Relaxed structures from a DFT study of SiH3(NiPr2) adsorbed on hydroxylated monoclinic HfO2(-111), with 2.3 terminal OH, 2.3 bridging OH and 2.3 H2O per nm²

They can include metastable forms and reference structures, such as a clean host or a free molecule. Learned potentials proposed many of the starting structures, and made any amorphous part.

A slab (C6H41Hf36NO84Si), relaxed in r2SCAN+rVV10 with the first 54 atoms held:
169
Lattice="11.8704 0 0 -4.9449 11.0328 0 0 0 32" pbc="T T F"
H 5.781 0.335 5.001
H 0.175 4.016 5.002
H 6.436 7.677 5
H 2.74 1.61 5.149
H 3.403 8.965 5.148
O 3.085 2.509 5.249
H 2.27 3.106 5.204
H 9.008 5.277 5.155
O -2.521 6.178 5.25
H 8.532 6.772 5.204
O 3.746 9.864 5.249
H 2.93 10.46 5.204
O 6.57 0.337 5.549
O 7.226 7.679 5.548
O 0.965 4.016 5.55
H 7.351 2.435 5.778
H 1.745 6.111 5.779
H -3.86 9.795 5.774
O 7.866 3.129 6.224
O 2.26 6.805 6.224
O -3.345 10.486 6.223
O 10.631 0.476 6.784
O 5.026 4.154 6.785
O -0.58 7.831 6.784
O 4.208 0.469 6.934
O -1.397 4.146 6.936
O 4.867 7.824 6.936
Hf 9.511 2.274 7.338
Hf 3.906 5.952 7.338
Hf -1.699 9.63 7.337
Hf 3.778 2.548 7.42
Hf -1.828 6.225 7.42
Hf 4.438 9.903 7.42
O 8.237 0.675 7.487
O 2.632 4.353 7.487
O -2.974 8.031 7.483
Hf 6.253 0.118 7.598
O 1.75 1.951 7.561
Hf 0.649 3.796 7.598
O 8.016 5.628 7.565
Hf 6.913 7.473 7.598
O 2.41 9.307 7.561
Hf 0.501 0.396 7.899
Hf 6.766 4.074 7.9
Hf 1.161 7.751 7.899
O 5.815 2.093 8.199
O 0.21 5.771 8.199
O 6.476 9.449 8.198
O -0.583 2.231 8.48
O 5.682 5.909 8.48
O 0.077 9.586 8.479
O 8.479 3.11 8.806
O 2.873 6.789 8.806
O -2.731 10.466 8.805
O 3.738 2.849 9.459
O -1.866 6.527 9.46
O 4.399 10.201 9.459
O 6.619 0.161 9.838
O 1.014 3.84 9.839
O 7.279 7.516 9.841
O 0.204 0.291 10.021
O 6.47 3.973 10.024
O 0.865 7.647 10.022
Hf 5.462 1.995 10.359
Hf -0.143 5.672 10.359
Hf 6.123 9.348 10.358
O 4.205 0.413 10.601
Hf -0.265 2.292 10.617
O -1.399 4.092 10.602
Hf 5.999 5.973 10.636
O 4.867 7.768 10.607
Hf 0.395 9.646 10.615
O 9.647 1.684 10.814
Hf 8.508 3.487 10.809
O 4.041 5.36 10.819
Hf 2.908 7.162 10.812
O -1.563 9.037 10.816
Hf -2.701 10.839 10.807
Hf 8.393 0.103 11.035
Hf 2.788 3.777 11.039
Hf -2.818 7.455 11.04
O 1.77 1.802 11.392
O 8.037 5.484 11.398
O 2.433 9.158 11.394
O 7.232 1.942 11.57
O 1.63 5.617 11.574
O -3.979 9.292 11.574
O 4.512 2.922 11.939
O -1.092 6.596 11.943
O 5.176 10.278 11.938
O -0.246 2.65 12.629
O 0.415 10.004 12.625
O 6.017 6.323 12.653
O 8.837 3.542 12.94
O -2.375 10.897 12.938
O 3.24 7.226 12.957
O 8.038 0.009 13.175
O 2.422 3.667 13.184
O -3.169 7.356 13.191
Hf 1.484 1.7 13.52
Hf 7.745 5.377 13.525
Hf 2.14 9.06 13.517
O 0.236 0.142 13.848
Hf 7.596 1.967 13.801
Hf 2.001 5.642 13.795
O 0.9 7.496 13.85
Hf -3.611 9.324 13.799
O 5.613 1.407 13.904
O 6.508 3.812 13.876
O 0.015 5.091 13.927
O 6.272 8.768 13.939
Hf 4.472 3.221 13.971
Hf -1.129 6.902 13.972
Hf 5.134 10.589 13.964
Hf -1.27 3.504 14.096
Hf -0.611 10.857 14.092
Hf 4.986 7.188 14.15
O 4.043 5.264 14.442
O 9.639 1.626 14.485
O -1.566 8.975 14.474
O 3.221 1.62 14.635
O -2.376 5.304 14.635
O 3.878 9.019 14.618
O 0.383 2.643 15.202
O 6.701 6.327 15.202
O 1.041 10.007 15.195
H 0.904 3.336 15.642
H 7.224 7.03 15.622
H 1.559 10.711 15.628
O 7.271 1.672 15.85
O 1.706 5.433 15.853
O -3.908 9.132 15.856
H 11.115 0.501 16.236
H 5.96 2.604 16.198
O 5.15 3.204 16.164
H 0.392 6.369 16.195
O -0.423 6.961 16.159
H -0.074 7.863 16.218
H 6.66 10.043 16.189
O 5.835 10.629 16.158
H 5.497 4.097 16.303
H 4.319 7.123 16.305
H 8.072 1.672 16.382
H 2.525 5.432 16.359
H -3.108 9.133 16.388
H 3.484 9.541 17.104
H 6.14 7.977 17.56
H 1.955 8.842 17.641
Si 4.982 7.067 17.668
H 5.38 5.653 17.858
C 2.796 9.465 17.952
H 2.419 10.469 18.165
H 1.493 6.322 18.322
H 5.394 9.863 18.823
N 3.919 7.48 18.934
C 3.494 8.874 19.173
H 3.596 5.476 19.312
C 1.693 6.429 19.389
C 4.66 9.749 19.623
C 3.194 6.43 19.672
H 1.218 7.349 19.736
H 1.212 5.597 19.908
H 4.303 10.747 19.886
H 2.772 8.839 19.993
H 5.157 9.315 20.493
C 3.482 6.508 21.17
H 4.555 6.45 21.358
H 3.11 7.441 21.599
H 2.991 5.686 21.695

A slab (C6H41Hf36NO84Si), relaxed in r2SCAN+rVV10 with the first 54 atoms held:
169
Lattice="11.8704 0 0 -4.9449 11.0328 0 0 0 32" pbc="T T F"
H 5.781 0.335 5.001
H 0.175 4.016 5.002
H 6.436 7.677 5
H 2.74 1.61 5.149
H 3.403 8.965 5.148
O 3.085 2.509 5.249
H 2.27 3.106 5.204
H 9.008 5.277 5.155
O -2.521 6.178 5.25
H 8.532 6.772 5.204
O 3.746 9.864 5.249
H 2.93 10.46 5.204
O 6.57 0.337 5.549
O 7.226 7.679 5.548
O 0.965 4.016 5.55
H 7.351 2.435 5.778
H 1.745 6.111 5.779
H -3.86 9.795 5.774
O 7.866 3.129 6.224
O 2.26 6.805 6.224
O -3.345 10.486 6.223
O 10.631 0.476 6.784
O 5.026 4.154 6.785
O -0.58 7.831 6.784
O 4.208 0.469 6.934
O -1.397 4.146 6.936
O 4.867 7.824 6.936
Hf 9.511 2.274 7.338
Hf 3.906 5.952 7.338
Hf -1.699 9.63 7.337
Hf 3.778 2.548 7.42
Hf -1.828 6.225 7.42
Hf 4.438 9.903 7.42
O 8.237 0.675 7.487
O 2.632 4.353 7.487
O -2.974 8.031 7.483
Hf 6.253 0.118 7.598
O 1.75 1.951 7.561
Hf 0.649 3.796 7.598
O 8.016 5.628 7.565
Hf 6.913 7.473 7.598
O 2.41 9.307 7.561
Hf 0.501 0.396 7.899
Hf 6.766 4.074 7.9
Hf 1.161 7.751 7.899
O 5.815 2.093 8.199
O 0.21 5.771 8.199
O 6.476 9.449 8.198
O -0.583 2.231 8.48
O 5.682 5.909 8.48
O 0.077 9.586 8.479
O 8.479 3.11 8.806
O 2.873 6.789 8.806
O -2.731 10.466 8.805
O 3.737 2.844 9.459
O -1.866 6.524 9.46
O 4.397 10.197 9.459
O 6.617 0.159 9.838
O 1.014 3.84 9.84
O 7.277 7.517 9.84
O 0.205 0.29 10.021
O 6.469 3.972 10.023
O 0.866 7.646 10.021
Hf 5.462 1.994 10.36
Hf -0.143 5.672 10.36
Hf 6.122 9.348 10.359
O 4.206 0.412 10.611
Hf -0.264 2.29 10.616
O -1.398 4.093 10.61
Hf 5.999 5.971 10.633
O 4.867 7.768 10.613
Hf 0.394 9.645 10.616
O 9.645 1.683 10.807
Hf 8.509 3.486 10.807
O 4.04 5.36 10.814
Hf 2.908 7.161 10.814
O -1.566 9.038 10.806
Hf -2.701 10.838 10.81
Hf 8.392 0.102 11.035
Hf 2.789 3.775 11.038
Hf -2.819 7.456 11.039
O 1.772 1.8 11.395
O 8.037 5.484 11.393
O 2.429 9.156 11.398
O 7.231 1.94 11.567
O 1.631 5.617 11.579
O -3.98 9.29 11.576
O 4.516 2.927 11.939
O -1.085 6.615 11.94
O 5.177 10.284 11.938
O -0.251 2.63 12.627
O 0.403 9.979 12.633
O 6.008 6.308 12.651
O 8.832 3.536 12.938
O -2.377 10.887 12.943
O 3.235 7.223 12.961
O 8.031 0.005 13.172
O 2.432 3.667 13.18
O -3.17 7.351 13.187
Hf 1.48 1.696 13.524
Hf 7.746 5.371 13.521
Hf 2.134 9.055 13.521
Hf 7.59 1.963 13.796
Hf 1.991 5.63 13.798
Hf -3.616 9.314 13.805
O 0.24 0.135 13.861
O 5.604 1.404 13.894
O 6.501 3.807 13.875
O 0 5.085 13.874
O 0.907 7.484 13.905
O 6.263 8.766 13.927
Hf 4.469 3.22 13.974
Hf -1.133 6.894 13.971
Hf 5.13 10.592 13.966
Hf -1.271 3.497 14.09
Hf 4.992 7.181 14.146
Hf -0.615 10.85 14.099
O 9.632 1.62 14.481
O 4.026 5.283 14.491
O -1.572 8.967 14.491
O 3.219 1.617 14.634
O -2.374 5.297 14.631
O 3.869 9.027 14.624
O 0.384 2.657 15.191
O 6.714 6.312 15.176
O 1.048 10.02 15.199
H 0.9 3.383 15.6
H 7.214 7.016 15.625
H 1.563 10.735 15.616
O 7.259 1.67 15.845
O 1.63 5.207 15.826
O -3.934 9.065 15.86
H 11.15 0.496 16.222
H 5.955 2.596 16.195
O 5.137 3.188 16.161
H 0.339 6.219 16.19
O -0.436 6.861 16.173
H 6.647 10.025 16.192
O 5.843 10.633 16.153
H 5.467 4.083 16.318
H -0.03 7.736 16.263
H 8.056 1.667 16.383
H 2.431 5.214 16.361
H 4.858 7.451 16.368
H -3.129 9.071 16.385
H 2.415 7.64 16.543
Si 3.697 7.855 17.242
H 3.903 9.287 17.547
H 6.155 5.78 17.668
H 2.883 4.17 18.315
H 1.714 6.368 18.334
H 5.293 4.512 18.561
N 3.724 6.763 18.562
H 6.118 8.208 18.561
C 5.836 5.451 18.662
C 2.485 6.169 19.087
C 2.581 4.653 19.246
H 6.736 5.266 19.254
C 4.965 6.522 19.32
H 1.611 4.247 19.54
C 5.761 7.81 19.517
H 3.301 4.377 20.019
H 5.157 8.579 20
H 6.642 7.619 20.132
H 4.673 6.163 20.311
H 1.911 7.908 20.25
C 2.033 6.832 20.389
H 1.08 6.417 20.721
H 2.758 6.673 21.19

A slab (C6H41Hf36NO84Si), relaxed in r2SCAN+rVV10 with the first 54 atoms held:
169
Lattice="11.8704 0 0 -4.9449 11.0328 0 0 0 32" pbc="T T F"
H 5.781 0.335 5.001
H 0.175 4.016 5.002
H 6.436 7.677 5
H 2.74 1.61 5.149
H 3.403 8.965 5.148
O 3.085 2.509 5.249
H 2.27 3.106 5.204
H 9.008 5.277 5.155
O -2.521 6.178 5.25
H 8.532 6.772 5.204
O 3.746 9.864 5.249
H 2.93 10.46 5.204
O 6.57 0.337 5.549
O 7.226 7.679 5.548
O 0.965 4.016 5.55
H 7.351 2.435 5.778
H 1.745 6.111 5.779
H -3.86 9.795 5.774
O 7.866 3.129 6.224
O 2.26 6.805 6.224
O -3.345 10.486 6.223
O 10.631 0.476 6.784
O 5.026 4.154 6.785
O -0.58 7.831 6.784
O 4.208 0.469 6.934
O -1.397 4.146 6.936
O 4.867 7.824 6.936
Hf 9.511 2.274 7.338
Hf 3.906 5.952 7.338
Hf -1.699 9.63 7.337
Hf 3.778 2.548 7.42
Hf -1.828 6.225 7.42
Hf 4.438 9.903 7.42
O 8.237 0.675 7.487
O 2.632 4.353 7.487
O -2.974 8.031 7.483
Hf 6.253 0.118 7.598
O 1.75 1.951 7.561
Hf 0.649 3.796 7.598
O 8.016 5.628 7.565
Hf 6.913 7.473 7.598
O 2.41 9.307 7.561
Hf 0.501 0.396 7.899
Hf 6.766 4.074 7.9
Hf 1.161 7.751 7.899
O 5.815 2.093 8.199
O 0.21 5.771 8.199
O 6.476 9.449 8.198
O -0.583 2.231 8.48
O 5.682 5.909 8.48
O 0.077 9.586 8.479
O 8.479 3.11 8.806
O 2.873 6.789 8.806
O -2.731 10.466 8.805
O 3.737 2.847 9.464
O -1.866 6.523 9.459
O 4.397 10.201 9.46
O 6.617 0.162 9.84
O 1.015 3.838 9.841
O 7.278 7.518 9.839
O 0.206 0.292 10.021
O 6.469 3.969 10.022
O 0.865 7.647 10.022
Hf 5.459 1.997 10.367
Hf -0.142 5.67 10.361
Hf 6.12 9.35 10.36
O 4.205 0.414 10.609
Hf -0.264 2.292 10.618
O -1.399 4.091 10.61
Hf 5.999 5.969 10.618
O 4.866 7.77 10.61
Hf 0.396 9.647 10.618
O 9.645 1.683 10.809
Hf 8.509 3.483 10.81
O 4.039 5.361 10.809
Hf 2.904 7.162 10.812
O -1.565 9.039 10.81
Hf -2.701 10.841 10.808
Hf 8.392 0.102 11.04
Hf 2.791 3.778 11.048
Hf -2.816 7.455 11.035
O 1.771 1.804 11.4
O 8.036 5.481 11.394
O 2.431 9.159 11.4
O 7.231 1.937 11.577
O 1.628 5.614 11.577
O -3.98 9.293 11.574
O -1.089 6.606 11.938
O 5.178 10.291 11.941
O 4.517 2.932 11.953
O -0.253 2.632 12.633
O 6.005 6.305 12.63
O 0.409 9.994 12.631
O 8.832 3.535 12.942
O 3.227 7.218 12.948
O -2.382 10.892 12.938
O 2.428 3.674 13.198
O -3.17 7.353 13.18
O 3.093 11.03 13.187
Hf 1.481 1.698 13.527
Hf 7.744 5.376 13.52
Hf 2.138 9.055 13.528
Hf 7.592 1.962 13.808
Hf 1.989 5.642 13.806
Hf -3.618 9.319 13.791
O 0.24 0.135 13.892
O 5.607 1.411 13.906
O 6.51 3.814 13.904
O 0 5.09 13.898
O 0.894 7.495 13.871
O 6.261 8.77 13.889
Hf 4.476 3.23 14.001
Hf -1.137 6.9 13.972
Hf 5.128 10.579 13.973
Hf -1.274 3.499 14.097
Hf 4.995 7.176 14.106
Hf -0.615 10.856 14.097
O 9.637 1.62 14.492
O 4.031 5.291 14.482
O -1.583 8.979 14.487
O 3.216 1.614 14.629
O 9.488 5.302 14.631
O 3.881 8.984 14.636
O 0.384 2.659 15.201
O 6.704 6.378 15.153
O 1.044 10.014 15.198
H 7.21 7.123 15.533
H 0.898 3.366 15.631
H 1.56 10.727 15.62
O 7.268 1.622 15.849
O 1.642 5.391 15.85
O -3.962 8.981 15.841
H 5.928 2.528 16.202
O 5.095 3.089 16.176
H 0.348 6.313 16.196
O -0.46 6.922 16.16
H 6.622 9.956 16.195
O 5.821 10.568 16.172
H 11.134 0.426 16.269
H -0.1 7.815 16.254
H 8.072 1.63 16.377
H 2.407 5.377 16.432
H -3.16 8.977 16.373
H 5.302 3.909 16.675
H 4.354 6.349 16.666
H 7.744 4.486 16.755
H 4.86 7.981 17.202
H 6.693 6.452 17.513
C 4.642 6.96 17.529
C 8.041 4.431 17.803
H 8.818 3.669 17.906
H 8.494 5.387 18.075
H 3.041 4.526 18.177
C 5.864 6.354 18.212
H 3.777 7.023 18.197
H 6.564 3.047 18.437
N 5.664 4.901 18.42
C 6.866 4.067 18.702
Si 4.174 4.335 19.117
H 6.243 8.212 19.238
H 4.347 2.889 19.38
C 6.204 7.146 19.475
H 7.173 6.863 19.882
C 7.287 4.026 20.173
H 8.047 3.255 20.317
H 5.449 6.998 20.251
H 3.791 5.013 20.388
H 7.709 4.974 20.505
H 6.442 3.784 20.822

A slab (C6H41Hf36NO84Si), relaxed in r2SCAN+rVV10 with the first 54 atoms held:
169
Lattice="11.8704 0 0 -4.9449 11.0328 0 0 0 32" pbc="T T F"
H 5.781 0.335 5.001
H 0.175 4.016 5.002
H 6.436 7.677 5
H 2.74 1.61 5.149
H 3.403 8.965 5.148
O 3.085 2.509 5.249
H 2.27 3.106 5.204
H 9.008 5.277 5.155
O -2.521 6.178 5.25
H 8.532 6.772 5.204
O 3.746 9.864 5.249
H 2.93 10.46 5.204
O 6.57 0.337 5.549
O 7.226 7.679 5.548
O 0.965 4.016 5.55
H 7.351 2.435 5.778
H 1.745 6.111 5.779
H -3.86 9.795 5.774
O 7.866 3.129 6.224
O 2.26 6.805 6.224
O -3.345 10.486 6.223
O 10.631 0.476 6.784
O 5.026 4.154 6.785
O -0.58 7.831 6.784
O 4.208 0.469 6.934
O -1.397 4.146 6.936
O 4.867 7.824 6.936
Hf 9.511 2.274 7.338
Hf 3.906 5.952 7.338
Hf -1.699 9.63 7.337
Hf 3.778 2.548 7.42
Hf -1.828 6.225 7.42
Hf 4.438 9.903 7.42
O 8.237 0.675 7.487
O 2.632 4.353 7.487
O -2.974 8.031 7.483
Hf 6.253 0.118 7.598
O 1.75 1.951 7.561
Hf 0.649 3.796 7.598
O 8.016 5.628 7.565
Hf 6.913 7.473 7.598
O 2.41 9.307 7.561
Hf 0.501 0.396 7.899
Hf 6.766 4.074 7.9
Hf 1.161 7.751 7.899
O 5.815 2.093 8.199
O 0.21 5.771 8.199
O 6.476 9.449 8.198
O -0.583 2.231 8.48
O 5.682 5.909 8.48
O 0.077 9.586 8.479
O 8.479 3.11 8.806
O 2.873 6.789 8.806
O -2.731 10.466 8.805
O 3.738 2.846 9.46
O -1.867 6.524 9.46
O 4.397 10.202 9.461
O 6.619 0.161 9.84
O 1.013 3.84 9.839
O 7.278 7.516 9.839
O 0.204 0.292 10.021
O 6.47 3.969 10.022
O 0.865 7.647 10.022
Hf 5.462 1.993 10.361
Hf -0.144 5.672 10.36
Hf 6.12 9.351 10.363
O 4.207 0.414 10.61
Hf -0.266 2.292 10.619
O -1.4 4.092 10.608
Hf 6 5.97 10.618
O 4.865 7.769 10.608
Hf 0.396 9.647 10.619
O 9.645 1.683 10.812
Hf 8.51 3.483 10.812
O 4.04 5.361 10.811
Hf 2.904 7.163 10.81
O -1.565 9.038 10.81
Hf -2.701 10.839 10.809
Hf 8.394 0.1 11.043
Hf 2.789 3.779 11.038
Hf -2.818 7.458 11.038
O 1.771 1.804 11.394
O 8.036 5.481 11.398
O 2.431 9.159 11.4
O 7.233 1.936 11.576
O 1.626 5.615 11.576
O -3.979 9.294 11.572
O 4.516 2.93 11.941
O -1.088 6.609 11.941
O 5.175 10.285 11.945
O -0.254 2.64 12.631
O 6.013 6.315 12.631
O 0.408 9.987 12.633
O 8.832 3.541 12.948
O 3.226 7.217 12.943
O -2.376 10.892 12.941
O 2.435 3.676 13.186
O -3.174 7.357 13.182
O 3.089 11.027 13.193
Hf 1.48 1.698 13.52
Hf 7.743 5.378 13.524
Hf 2.141 9.054 13.53
Hf 7.595 1.963 13.806
Hf 1.99 5.641 13.8
Hf -3.617 9.319 13.804
O 0.241 0.137 13.876
O 5.605 1.411 13.897
O 6.503 3.816 13.878
O 0.002 5.09 13.908
O 0.901 7.492 13.887
O 6.267 8.766 13.901
Hf 4.47 3.222 13.975
Hf -1.135 6.905 13.971
Hf 5.133 10.582 13.984
Hf -1.272 3.499 14.107
Hf 4.993 7.178 14.099
Hf -0.612 10.853 14.099
O 9.639 1.612 14.472
O 4.029 5.298 14.488
O -1.573 8.974 14.49
O 3.222 1.623 14.635
O 9.486 5.316 14.621
O 3.881 8.976 14.637
O 0.418 2.667 15.169
O 6.654 6.339 15.198
O 1.048 10.017 15.2
H 0.936 3.383 15.579
H 7.167 7.053 15.621
H 1.561 10.726 15.627
O 7.253 1.682 15.849
O -3.95 9.011 15.844
O 1.66 5.344 15.852
H 5.955 2.616 16.2
O 5.152 3.229 16.164
H 0.358 6.289 16.2
O -0.455 6.886 16.174
H 6.614 9.966 16.204
O 5.798 10.556 16.166
H 5.517 4.12 16.265
H -0.108 7.782 16.292
H 11.055 0.411 16.406
H 8.021 1.659 16.428
H 2.462 5.352 16.384
H -3.158 9.034 16.388
H 9.788 2.921 16.622
H 1.437 0.865 16.867
H 9.775 4.661 17.043
C 9.871 3.649 17.44
H 0.115 3.793 17.448
C 1.571 0.652 17.929
H 2.638 0.504 18.116
H 9.019 3.475 18.104
C -0.666 3.483 18.151
H -3.892 10.754 18.175
H 9.079 0.981 18.264
N -0.391 2.07 18.473
H 1.574 2.71 18.465
C 1.037 1.805 18.773
H -0.77 5.448 19.048
Si 10.25 1.074 19.172
C -0.586 4.417 19.359
H 5.868 10.752 19.364
H 0.399 4.378 19.826
H -1.332 4.146 20.11
C 1.323 1.574 20.257
H 2.399 1.511 20.433
H 9.726 1.548 20.488
H 0.881 0.634 20.597
H 0.921 2.381 20.871
